Relaxed surfaces of Nd2Ag2SnIn (P3m1)

Miller indices refer to the conventional cell with roughly a = 4.8 Å, c = 7.5 Å. A slab's termination, or an adsorbate's site, needn't be the most stable one. Unless it was free, the lattice is the bulk crystal's, which may come from another functional.

A (10-12) slab (10 Ag, 5 In, 10 Nd and 5 Sn atoms), relaxed in r2SCAN+rVV10 with the first 8 atoms held:
30
Lattice="4.7555 0 0 0 11.2768 0 0 0 28.0871" pbc="T T F"
In 2.378 7.712 11.889
Ag 2.378 5.353 13.386
Sn 0 0.074 13.77
Nd 2.378 2.248 14.085
Nd 0 7.882 14.08
Ag 2.378 9.915 14.244
In 0 4.704 14.701
Ag 0 2.345 16.199
Sn 0 6.221 8.206
Ag 2.378 0.591 8.306
Nd 2.378 8.324 8.389
Nd 0 2.789 8.539
Ag 2.378 5.056 8.998
In 0 10.768 9.025
Ag 0 8.344 10.499
Sn 2.378 2.99 10.875
Nd 2.378 10.825 11.328
Ag 0 1.592 11.399
Nd 0 5.248 11.365
Sn 2.378 8.359 16.671
Nd 2.378 4.89 16.79
Nd 0 10.564 16.823
Ag 0 6.952 17.185
In 2.378 1.655 17.518
Ag 2.378 10.56 19.02
Ag 2.378 3.769 19.535
Sn 0 5.203 19.463
Nd 0 1.713 19.606
Nd 2.378 7.3 19.767
In 0 9.484 19.976

A (10-12) slab (20 Ag, 10 In, 20 Nd and 10 Sn atoms), relaxed in r2SCAN+rVV10 with the first 24 atoms held:
60
Lattice="9.5111 0 0 0 11.2768 0 0 0 29.5843" pbc="T T F"
Ag 2.378 5.353 13.386
Ag 7.133 5.353 13.386
Sn 0 0.074 13.77
Sn 4.756 0.074 13.77
Nd 2.378 2.248 14.085
Nd 7.133 2.248 14.085
Nd 0 7.882 14.08
Nd 4.756 7.882 14.08
Ag 2.378 9.915 14.244
Ag 7.133 9.915 14.244
In 0 4.704 14.701
In 4.756 4.704 14.701
Ag 0 2.345 16.199
Ag 4.756 2.345 16.199
Sn 2.378 8.343 16.583
Sn 7.133 8.343 16.583
Nd 2.378 4.874 16.893
Nd 7.133 4.874 16.893
Nd 0 10.517 16.898
Nd 4.756 10.517 16.898
Ag 0 6.906 17.057
Ag 4.756 6.906 17.057
In 2.378 1.696 17.514
In 7.133 1.696 17.514
Ag 2.378 0.404 8.2
Sn 0.011 6.165 8.179
Sn 4.745 6.165 8.182
Nd 7.134 8.241 8.392
Nd 2.377 8.283 8.356
Nd 0.024 2.757 8.591
Nd 4.732 2.756 8.591
Ag 2.378 5.018 9.006
Ag 7.134 5.001 8.975
In 4.886 10.797 8.987
In 9.379 10.799 8.985
Ag 0.005 8.347 10.456
Ag 4.75 8.345 10.458
Sn 2.378 2.981 10.908
Sn 7.133 3.005 10.922
Nd 2.377 10.811 11.291
Nd 7.134 10.811 11.293
Ag 4.766 1.552 11.376
Ag 9.501 1.552 11.377
Nd 4.761 5.234 11.356
Nd 9.506 5.232 11.354
In 2.376 7.668 11.807
In 7.135 7.671 11.824
Ag 2.369 10.692 19.141
Ag 7.142 10.689 19.137
Sn 0 5.227 19.443
Sn 4.756 5.278 19.467
Nd 0 1.775 19.615
Nd 4.756 1.785 19.606
Ag 2.39 3.824 19.626
Ag 7.121 3.823 19.626
Nd 2.453 7.454 19.664
Nd 7.059 7.453 19.663
In 4.755 9.651 20.104
In 0 9.714 20.226
Ag 0 7.223 21.43

A (01-12) slab (10 Ag, 5 In, 10 Nd and 5 Sn atoms), relaxed in r2SCAN+rVV10 with the first 8 atoms held:
30
Lattice="4.7555 0 0 0 11.2768 0 0 0 28.173" pbc="T T F"
Ag 2.378 8.665 11.974
Sn 2.378 11.104 13.386
Ag 0 5.106 13.77
Nd 2.378 3.004 14.008
Nd 0 8.638 14.013
In 2.378 6.463 14.33
Ag 0 0.396 14.787
Sn 0 2.836 16.199
Sn 2.378 4.634 8.157
Nd 0 2.484 8.287
Nd 2.378 8.041 8.433
Ag 0 10.17 8.501
In 2.378 0.174 8.723
Ag 0 5.654 9.162
Ag 2.378 2.375 10.514
Sn 0 8.122 10.562
Nd 0 0.144 11.291
Nd 2.378 5.672 11.324
In 0 3.459 11.458
Ag 2.378 8.095 16.62
Nd 0 5.975 16.686
Nd 2.378 0.309 16.782
In 0 9.361 17.343
Ag 2.378 3.451 17.563
Sn 2.378 5.865 19.1
Ag 0 0.225 19.152
Ag 0 7.225 19.485
Nd 0 3.629 19.649
Nd 2.378 9.266 19.639
In 2.378 1.435 19.885

A (0001) slab (4 Ag, 2 In, 4 Nd and 2 Sn atoms), relaxed in r2SCAN+rVV10 with the first 4 atoms held:
12
Lattice="4.7555 0 0 -2.3778 4.1184 0 0 0 29.3143" pbc="T T F"
Sn 0 2.746 12.137
Nd 0 0 13.852
Ag 0 2.746 15.462
In 2.378 1.373 15.98
In 2.378 1.373 8.194
Ag 0 2.746 8.214
Nd 0 0 10.041
Ag 2.378 1.373 11.652
Nd 0 0 17.62
Ag 2.378 1.373 19.122
Sn 0 2.746 19.902
Nd 0 0 21.371

A (10-13) slab (10 Ag, 5 In, 10 Nd and 5 Sn atoms), relaxed in r2SCAN+rVV10 with the first 12 atoms held:
30
Lattice="4.7555 0 0 2.3778 14.5593 0 0 0 26.0476" pbc="T T F"
In 4.756 2.867 11.747
Nd 4.756 6.105 11.752
Sn 4.756 9.568 12.117
Ag 2.378 8.068 12.305
Ag 4.756 0.263 12.76
Nd 2.378 11.641 12.846
Nd 2.378 2.61 13.93
In 4.756 13.931 13.925
Sn 2.378 6.074 14.296
Ag 4.756 4.573 14.483
Ag 4.756 11.327 14.939
Nd 4.756 8.146 15.025
Sn 2.378 2.329 7.951
Nd 4.756 4.308 8.43
Ag 4.756 1.011 8.535
Ag 4.756 7.641 8.94
In 2.378 6.437 9.529
Nd 2.378 9.69 9.697
Sn 2.378 13.092 9.901
Ag 4.756 11.819 10.469
Ag 2.378 3.805 10.567
Nd 2.378 0.548 10.674
Nd 2.378 13.692 16.038
In 2.378 10.476 16.121
Ag 2.378 1.1 16.434
Sn 4.756 2.552 16.532
Nd 2.378 4.572 17.204
Ag 2.378 7.861 17.202
In 4.756 6.596 17.967
Nd 4.756 9.924 18.04
